Relaxed structures: amorphous Zr81Hf12Mg7 oxide

A learned potential made each cell by melting and quenching, and DFT then relaxed it at 0 K.

A cell of the glass, with its volume free (Hf4Mg2O66Zr28), relaxed in r2SCAN+rVV10:
100
Lattice="10.8008 0 0 0 10.8008 0 0 0 10.8008" pbc="T T T"
O 0.299 7.935 0.029
O 6.047 7.381 0.057
O 8.958 9.829 0.159
Zr 4.381 0.239 0.289
O 3.666 9.131 0.417
O 6.257 9.893 0.354
O 8.235 1.822 0.735
Zr 4.913 3.173 0.66
O 8.73 7.337 0.656
Zr 7.358 5.784 0.837
O 0.39 3.053 0.932
O 0.644 10.178 0.906
O 3.319 4.351 1.175
Zr 1.32 1.209 1.311
O 5.578 1.338 1.548
O 3.325 6.97 1.552
Zr 5.142 8.275 1.635
Zr 7.413 0.274 1.666
Zr 1.338 4.641 1.706
Zr 10.002 8.595 1.78
O 3.035 0.375 2.104
O 8.158 4.834 2.443
O 0.245 6.347 2.36
O 5.943 6.548 2.376
O 5.52 3.884 2.467
Zr 4.262 5.468 2.768
O 8.824 10.007 2.774
O 6.289 9.373 2.925
O 0.18 1.179 3.044
O 2.305 2.803 3.122
O 0.689 8.809 3.214
O 8.933 7.495 3.382
O 0.028 3.913 3.469
Mg 7.068 3.723 3.618
O 2.286 5.391 3.567
Hf 9.587 5.558 3.641
O 7.753 1.777 3.663
Zr 3.248 1.187 4.005
O 3.589 7.777 4.023
Zr 1.603 7.333 4.096
O 5.103 0.766 4.184
Mg 0.491 10.411 4.208
Zr 9.694 2.136 4.345
Zr 7.775 8.864 4.29
O 4.707 5.47 4.764
Zr 1.702 3.888 4.926
O 8.743 4.162 4.975
O 0.107 6.189 5.138
O 9.81 0.283 5.172
O 6.697 7.463 5.158
O 2.148 10.763 5.162
Hf 6.436 1.422 5.414
O 6.313 3.421 5.434
O 3.407 2.84 5.48
Zr 4.832 7.439 5.577
O 0.281 2.722 5.939
O 6.96 10.251 5.88
O 1.333 8.283 6.044
O 9.132 8.688 6.029
Zr 4.72 4.278 6.397
O 8.292 1.799 6.469
O 2.383 5.003 6.509
O 4.192 9.191 6.59
Zr 10.381 7.262 6.818
Hf 8.825 10.539 6.861
Zr 8.271 3.96 6.982
O 5.242 1.358 7.112
Zr 2.329 9.787 7.098
O 4.625 6.264 7.173
O 9.347 5.634 7.453
O 2.214 0.953 7.613
O 6.551 4.661 7.672
Zr 5.662 10.135 7.781
O 10.605 10.69 7.809
Zr 0.418 1.94 7.877
O 4.104 3.979 8.411
O 0.79 6.573 8.354
O 6.056 8.213 8.421
O 9.481 3.01 8.48
O 7.591 10.318 8.517
Zr 3.711 1.964 8.616
Zr 2.281 5.141 8.551
O 1.67 3.219 8.735
O 9.546 8.285 8.787
Zr 5.712 6.149 8.946
O 1.748 9.153 9.013
O 4.149 10.615 8.986
O 7.747 6.45 9.44
O 3.565 6.488 9.51
Zr 10.003 6.388 9.807
Hf 10.737 9.867 9.786
O 5.317 1.896 9.89
Zr 7.607 8.575 9.863
O 0.093 1.198 9.972
Zr 9.565 2.792 10.534
O 5.97 4.702 10.584
O 1.186 5.535 10.585
Zr 2.38 7.66 10.619
O 3.006 1.787 10.719
O 9.154 4.758 10.749

A cell of the glass, with its volume free (Hf4Mg3O65Zr27), relaxed in r2SCAN+rVV10:
99
Lattice="10.6178 0 0 0 10.6178 0 0 0 10.6178" pbc="T T T"
O 6.765 4.358 0.004
O 1.35 3.521 0.139
O 2.832 6.256 0.072
O 4.397 8.997 0.138
O 0.136 0.637 0.222
Zr 9.97 2.589 0.285
Zr 0.858 5.596 0.383
O 4.75 0.846 0.793
O 7.978 1.935 0.855
O 4.158 3.863 0.861
Hf 0.056 9.27 0.908
Zr 5.933 2.636 0.994
O 5.439 6.378 0.959
Zr 7.63 5.786 1.492
O 0.15 7.274 1.483
O 9.736 4.52 1.553
O 7.364 7.845 1.568
Zr 3.373 10.078 1.592
Mg 2.542 3.229 1.949
O 9.212 9.977 2.041
O 2.524 1.29 2.119
Zr 4.005 5.715 2.283
O 10.199 2.045 2.393
O 6.399 4.415 2.399
O 1.724 5.187 2.378
O 1.392 9.659 2.424
Zr 8.243 1.156 2.691
O 2.881 7.452 2.76
O 6.11 1.848 2.941
Zr 8.202 8.485 3.231
O 4.422 9.644 3.219
O 8.527 6.222 3.327
Zr 1.008 0.852 3.372
Zr 0.972 6.96 3.423
O 3.99 3.907 3.469
O 7.158 10.246 3.488
Zr 10.039 3.865 3.647
O 8.256 2.992 3.692
O 4.984 6.456 3.812
O 1.336 2.918 3.932
O 10.092 8.234 4.16
Zr 6.189 3.715 4.258
O 9.714 0.316 4.529
Zr 3.935 8.006 4.496
Zr 5.606 0.383 4.59
O 0.04 5.562 4.847
O 3.929 1.466 4.928
O 7.328 8.001 4.977
O 1.738 10.615 5.077
Zr 2.969 3.261 5.157
O 1.877 7.759 5.172
O 7.268 4.927 5.433
O 6.655 2.042 5.511
Zr 8.458 6.462 5.582
O 9.815 2.842 5.709
O 4.543 9.63 5.711
O 2.742 5.229 5.792
Zr 0.25 9.397 5.77
Zr 8.563 1.104 6.074
O 4.872 3.804 6.061
O 4.979 7.278 6.226
O 7.033 10.333 6.22
Zr 3.141 0.256 6.756
O 2.346 2.202 6.845
Zr 1.12 6.153 6.809
O 10.249 7.647 6.771
Zr 4.381 5.634 7.076
Zr 6.099 8.791 7.155
O 9.852 10.582 7.201
O 9.148 5.436 7.447
O 7.635 7.488 7.433
O 1.589 9.594 7.441
O 4.91 1.07 7.483
Hf 6.048 2.732 7.5
Zr 9.833 3.528 7.601
O 8.032 2.368 7.691
O 1.074 4.328 7.719
O 2.699 6.825 7.774
O 6.073 4.713 8.135
O 4.085 9.371 8.158
O 3.634 4.245 8.621
Zr 9.258 7.467 8.694
O 0.199 2.035 8.76
Zr 2.189 2.885 8.811
Hf 0.601 0.013 8.902
O 2.664 0.899 9.049
Mg 7.784 4.961 9.042
O 4.963 6.92 8.987
O 6.514 9.523 9.116
O 0.395 6.528 9.25
Hf 3.125 7.966 9.398
Zr 4.986 0.206 9.451
O 5.769 2.191 9.515
O 9.326 3.939 9.608
O 9.885 9.148 9.59
Zr 4.94 5.108 9.998
O 8.077 6.605 10.088
O 1.82 9.258 10.351
Mg 6.19 8.018 10.534

A cell of the glass, with its volume free (Hf4Mg2O66Zr28), relaxed in r2SCAN+rVV10:
100
Lattice="10.6875 0 0 0 10.6875 0 0 0 10.6875" pbc="T T T"
Zr 3.672 2.596 0
Zr 8.906 3.585 0.089
Zr 6.165 5.845 0.275
O 5.01 9.154 0.319
O 10.566 5.161 0.425
Zr 0.948 6.94 0.424
O 2.51 1.026 0.836
O 7.269 7.604 0.85
Zr 6.794 1.125 0.94
Mg 3.259 9.864 0.871
O 10.501 2.78 1.334
O 10.023 8.016 1.334
O 7.665 5.016 1.447
Zr 0.518 0.951 1.677
O 7.952 2.578 1.716
O 2.864 3.694 1.652
O 5.265 2.505 1.82
O 5.13 6.553 1.913
O 1.855 6.186 2.049
O 9.283 0.137 2.141
Zr 5.787 8.582 2.147
Hf 8.664 6.741 2.223
Zr 0.923 4.311 2.257
O 3.659 8.841 2.549
O 6.325 10.526 2.584
O 10.01 5.48 2.944
Mg 3.444 6.791 2.99
Zr 6.963 3.763 3.1
O 1.537 2.173 3.183
Zr 3.719 2.634 3.171
O 0.83 10.041 3.187
O 8.231 8.386 3.421
O 4.005 0.68 3.576
O 5.089 4.063 3.927
O 7.67 5.941 3.934
Zr 9.527 10.046 3.868
O 8.6 3.614 4.247
Zr 2.648 9.876 4.155
O 6.693 2.064 4.286
O 5.735 8.526 4.347
O 0.96 4.34 4.431
Zr 5.802 0.266 4.641
O 10.007 1.234 4.653
O 3.287 5.744 4.691
Zr 9.769 5.145 5.013
O 2.832 8.102 5.048
O 0.056 6.918 5.126
Hf 0.949 2.359 5.18
Hf 7.41 7.538 5.186
O 7.788 0.059 5.301
O 3.183 2.719 5.337
O 1.816 0.48 5.504
Zr 8.365 2.185 5.676
Zr 4.327 4.461 5.76
O 4.164 10.139 5.79
O 5.809 6.271 6.047
Zr 1.822 6.475 5.974
O 9.062 8.668 5.962
O 10.133 3.438 6.247
Zr 4.638 8.156 6.307
O 5.345 1.517 6.474
O 8.452 6.183 6.569
O 6.548 8.66 6.793
Hf 3.283 1.073 6.905
O 7.401 3.369 7.14
O 2.582 4.686 7.054
O 1.171 8.14 7.21
O 9.177 1.138 7.327
O 1.388 2.18 7.306
Zr 8.197 10.028 7.269
O 0.236 5.692 7.385
O 3.431 6.955 7.397
Zr 9.964 7.518 7.545
O 5.16 4.331 7.687
Zr 6.986 5.297 7.738
Zr 0.82 3.945 8.165
O 6.61 0.084 8.31
O 4.339 9.137 8.261
O 9.995 9.698 8.344
O 2.05 10.63 8.285
Zr 6.002 2.035 8.401
O 3.916 2.112 8.543
Zr 0.169 0.85 8.557
Zr 2.42 8.606 8.725
Zr 3.663 5.326 8.844
O 8.059 8.369 8.773
O 5.651 6.711 9.146
O 10.281 2.815 9.286
Zr 6.119 8.967 9.323
O 10.352 7.483 9.526
O 2.318 3.895 9.576
O 7.776 5.064 9.57
O 2.428 6.649 9.702
O 7.55 2.323 9.906
O 5.25 1.277 10.316
O 4.824 4.398 10.355
Zr 9.324 9.163 10.408
O 10.517 0.242 10.5
O 1.846 8.891 10.659
O 7.543 10.11 10.657

A cell of the glass, with its volume free (Hf4Mg3O65Zr27), relaxed in r2SCAN+rVV10:
99
Lattice="10.7615 0 0 0 10.7615 0 0 0 10.7615" pbc="T T T"
Zr 0.824 0.294 0.074
O 0.224 9.196 0.085
O 8.48 4.514 0.278
O 6.374 7.772 0.373
O 9.369 7.227 0.667
O 4.94 10.396 0.762
O 2.725 4.394 0.859
O 6.387 5.321 1.106
Zr 8.5 0.903 1.319
O 4.536 2.171 1.252
O 4.031 7.846 1.292
O 1.313 7.147 1.445
O 8.132 9.769 1.443
O 2.24 10.646 1.507
Zr 0.941 5.194 1.948
Zr 9.783 8.836 1.909
O 10.438 0.235 2.04
O 7.464 2.288 2.213
O 10.088 3.93 2.266
Zr 7.766 4.252 2.279
Zr 5.642 6.887 2.265
Hf 2.51 8.598 2.293
Mg 4.287 0.529 2.475
Zr 3.916 3.662 2.453
O 4.294 5.663 2.988
O 0.7 8.996 3.224
O 7.484 6.058 3.292
Zr 1.34 0.437 3.44
O 5.796 3.592 3.406
O 3.041 1.939 3.48
O 2.021 4.314 3.488
O 10.518 6.011 3.631
O 5.857 0.437 3.68
O 5.805 8.358 3.669
O 8.742 8.59 3.706
O 3.09 10.019 3.802
O 8.333 0.624 4.008
O 2.749 7.597 4.012
O 0.391 2.029 4.187
Zr 6.685 2.113 4.379
O 8.391 3.514 4.411
Zr 10.444 3.926 4.421
Zr 7.07 9.72 4.516
Zr 8.852 6.799 4.561
Mg 3.35 5.895 4.781
Mg 4.303 8.679 4.956
O 0.436 10.394 5.212
Zr 1.349 8.553 5.268
Zr 2.632 2.927 5.352
Zr 9.597 0.809 5.603
O 4.002 4.281 5.644
O 4.718 1.939 5.918
O 1.134 4.392 5.863
O 9.398 5.269 5.918
O 4.598 7.002 6.025
O 10.315 7.73 5.991
O 5.533 9.897 6.002
O 7.51 7.468 6.083
O 8.345 9.98 6.236
O 2.28 1.059 6.331
O 1.958 6.795 6.266
O 7.719 1.831 6.357
O 10.247 2.633 6.397
O 2.941 9.133 6.587
Zr 4.204 0.166 7.014
Zr 8.533 3.688 6.984
O 6.583 4.445 7.048
Zr 0.287 5.911 7.05
Zr 6.078 6.464 7.246
Hf 4.836 3.383 7.461
O 2.716 3.087 7.629
Zr 8.744 8.412 7.593
O 9.965 0.585 7.756
Hf 1.033 1.65 7.821
Zr 3.257 7.255 7.811
O 5.808 1.538 8.144
O 4.287 5.371 8.214
Zr 7.833 0.808 8.33
O 9.957 4.653 8.301
O 10.395 7.512 8.516
O 5.157 7.828 8.495
O 7.711 6.749 8.589
O 1.767 5.915 8.666
O 8.489 2.732 8.774
O 7.945 9.626 8.875
O 4.422 10.457 9.024
O 1.694 0.312 9.077
O 1.084 2.875 9.538
O 4.389 3.125 9.529
Zr 2.674 4.205 9.551
O 2.714 8.077 9.683
Hf 9.921 3.595 10.026
Zr 0.784 7.238 10.151
Zr 5.201 1.278 10.278
Zr 4.716 8.789 10.321
O 7.21 1.067 10.385
Zr 7.751 6.437 10.584
O 9.938 1.606 10.731
O 0.394 5.208 10.697

A cell of the glass, with its volume free (Hf4Mg2O66Zr28), relaxed in r2SCAN+rVV10:
100
Lattice="10.5919 0 0 0 10.5919 0 0 0 10.5919" pbc="T T T"
O 0.349 10.534 0.245
O 5.698 7.578 0.349
O 9.937 3.475 0.521
O 2.862 3.719 0.672
O 5.129 10.555 0.8
O 7.166 3.279 0.917
Hf 3.342 1.773 1.102
O 8.334 8.372 1.092
Zr 6.729 1.299 1.318
O 1.085 5.705 1.273
O 8.953 5.681 1.336
O 8.677 0.647 1.412
O 2.741 7.803 1.414
Hf 4.572 8.744 1.473
Zr 7.125 6.703 1.588
O 4.812 4.983 1.887
Zr 10.289 7.232 1.895
Zr 10.527 0.586 2.349
O 1.787 1.604 2.268
Zr 2.808 5.642 2.372
O 0.557 9.121 2.36
O 4.84 2.116 2.47
Zr 8.985 3.942 2.582
O 6.021 8.101 2.776
O 3.491 10.037 2.752
O 6.471 0.182 3.084
O 10.284 2.49 3.09
O 7.209 5.169 3.057
O 8.705 7.394 3.347
O 7.542 2.652 3.376
Zr 5.751 3.829 3.447
O 1.086 6.872 3.506
O 2.236 4.245 3.643
O 3.637 7.084 3.72
Zr 2.097 8.692 3.77
Zr 7.497 9.037 3.856
O 8.96 0.06 3.968
O 0.985 0.266 4.197
Zr 4.635 0.358 4.202
O 9.814 4.846 4.267
Zr 1.423 2.404 4.393
Zr 7.572 1.317 4.988
O 5.249 4.963 5.023
Mg 1.211 5.528 4.975
O 3.162 1.523 5.056
O 5.628 2.163 5.051
O 3.739 9.276 5.196
Zr 8.792 6.571 5.325
O 6.747 7.634 5.369
O 6.447 10.146 5.39
O 9.048 8.708 5.523
O 10.088 1.976 5.562
Zr 4.645 6.953 5.576
O 1.173 8.757 5.641
Zr 10.297 10.366 5.711
O 7.908 4.966 6.035
O 1.248 3.744 6.119
O 2.876 5.926 6.077
Zr 9.652 3.796 6.376
O 7.725 2.707 6.455
O 10.478 6.024 6.477
Mg 4.343 1.742 6.719
O 8.456 0.287 6.802
Zr 6.157 4.222 6.842
Hf 2.597 9.337 7.011
Zr 7.588 8.912 7.102
O 1.021 0.31 7.231
O 4.257 3.539 7.343
O 5.727 6.105 7.362
O 8.422 7.085 7.41
O 3.955 7.886 7.362
Zr 2.576 4.613 7.518
O 3.593 0.278 7.781
O 5.966 1.151 7.763
Hf 7.864 1.7 8.271
O 9.288 3.406 8.312
Zr 10.323 7.167 8.358
O 6.163 8.979 8.535
O 1.441 8.59 8.55
O 9.187 9.026 8.562
O 6.764 3.58 8.81
O 1.497 5.765 8.794
O 1.594 3.026 8.888
Zr 0.95 1.149 9.025
Zr 5.05 7.209 8.999
O 9.566 1.032 9.168
Zr 5.045 0.095 9.259
O 4.084 5.418 9.378
O 9.769 5.673 9.511
O 7.189 0.493 9.948
O 3.839 8.837 9.902
Zr 8.37 4.366 10.005
O 2.617 0.501 10.247
O 4.93 2.152 10.28
Zr 0.95 4.465 10.298
O 6.75 5.588 10.364
Zr 8.996 9.844 10.381
Zr 5.162 4.159 10.482
Zr 1.813 8.985 10.525
O 0.054 7.929 10.553

A cell of the glass, with its volume free (Hf4Mg2O64Zr27), relaxed in r2SCAN+rVV10:
97
Lattice="10.5666 0 0 0 10.5666 0 0 0 10.5666" pbc="T T T"
O 6.253 3.922 0.028
O 9.824 9.121 0.104
Zr 8.853 0.581 0.396
Zr 1.432 9.56 0.429
O 0.369 0.799 0.488
O 6.869 1.394 0.49
O 7.631 7.951 0.633
Zr 5.677 8.236 0.799
Zr 4.538 3.072 0.922
O 10.315 4.135 1.088
O 3.449 7.993 1.138
Zr 8.024 3.653 1.211
O 2.289 2.807 1.323
O 1.866 5.792 1.317
O 9.924 6.628 1.529
O 2.634 0.02 1.699
O 5.542 10.046 1.742
O 4.272 4.778 2.147
Zr 9.252 8.402 2.096
O 8.19 10.127 2.126
O 0.637 8.927 2.189
O 8.71 1.959 2.286
O 6.364 3.053 2.515
O 4.302 1.905 2.684
Zr 0.024 5.157 2.816
Zr 6.631 0.897 2.859
O 8.542 4.715 2.939
Zr 3.151 6.462 2.889
O 5.314 7.598 2.896
Zr 3.935 9.648 2.957
Zr 2.184 1.894 3.113
O 0.482 0.733 3.304
O 0.459 3.282 3.745
O 2.671 8.277 3.841
Hf 4.819 3.715 3.899
O 1.637 5.725 3.918
Zr 9.558 1.855 4.203
O 9.904 8.247 4.209
Zr 0.993 9.539 4.228
O 5.354 10.313 4.269
O 2.805 0.231 4.417
O 2.893 3.283 4.457
O 7.813 0.68 4.622
O 4.186 5.659 4.606
Zr 6.076 6.707 4.6
Mg 8.323 4.777 4.907
O 6.378 4.64 5.016
O 5.442 2.232 5.182
O 10.098 5.399 5.171
O 7.95 6.789 5.239
O 10.202 0.442 5.601
Zr 1.395 4.432 5.623
O 8.491 2.931 5.775
Zr 4.414 0.52 5.962
Zr 9.847 7.294 6.057
O 5.303 7.324 6.231
O 0.93 9.078 6.31
O 0.387 2.972 6.614
O 1.237 6.53 6.635
Zr 8.284 0.237 6.653
O 2.759 1.51 6.696
Zr 6.481 3.213 6.698
Mg 4.13 5.768 6.753
O 2.834 4.372 7.036
O 3.562 9.41 7.049
O 8.751 8.916 7.081
O 6.161 10.178 7.081
Zr 1.047 0.62 7.301
O 5.059 1.841 7.609
O 5.335 4.518 7.805
O 7.927 4.48 7.767
Zr 1.954 8.056 7.795
Hf 5.221 8.52 7.832
O 7.474 1.851 7.902
Hf 9.407 3.073 7.948
O 9.775 1.024 7.997
Zr 3.396 2.886 8.279
O 3.698 7.047 8.323
O 9.796 6.993 8.473
O 6.825 7.366 8.561
O 1.677 1.989 8.899
O 1.462 9.799 8.859
O 0.212 4.246 9.079
Hf 6.046 0.829 9.247
Zr 6.672 5.368 9.229
Zr 8.491 8.369 9.154
O 7.871 10.303 9.319
O 5.276 9.484 9.655
O 1.488 7.289 9.751
O 3.352 4.242 9.935
O 4.361 1.765 9.964
O 9.141 2.505 10.13
Zr 10.387 5.868 10.19
O 8.378 5.344 10.345
Zr 3.197 6.225 10.345
O 5.231 6.449 10.443
Zr 0.79 2.716 10.551
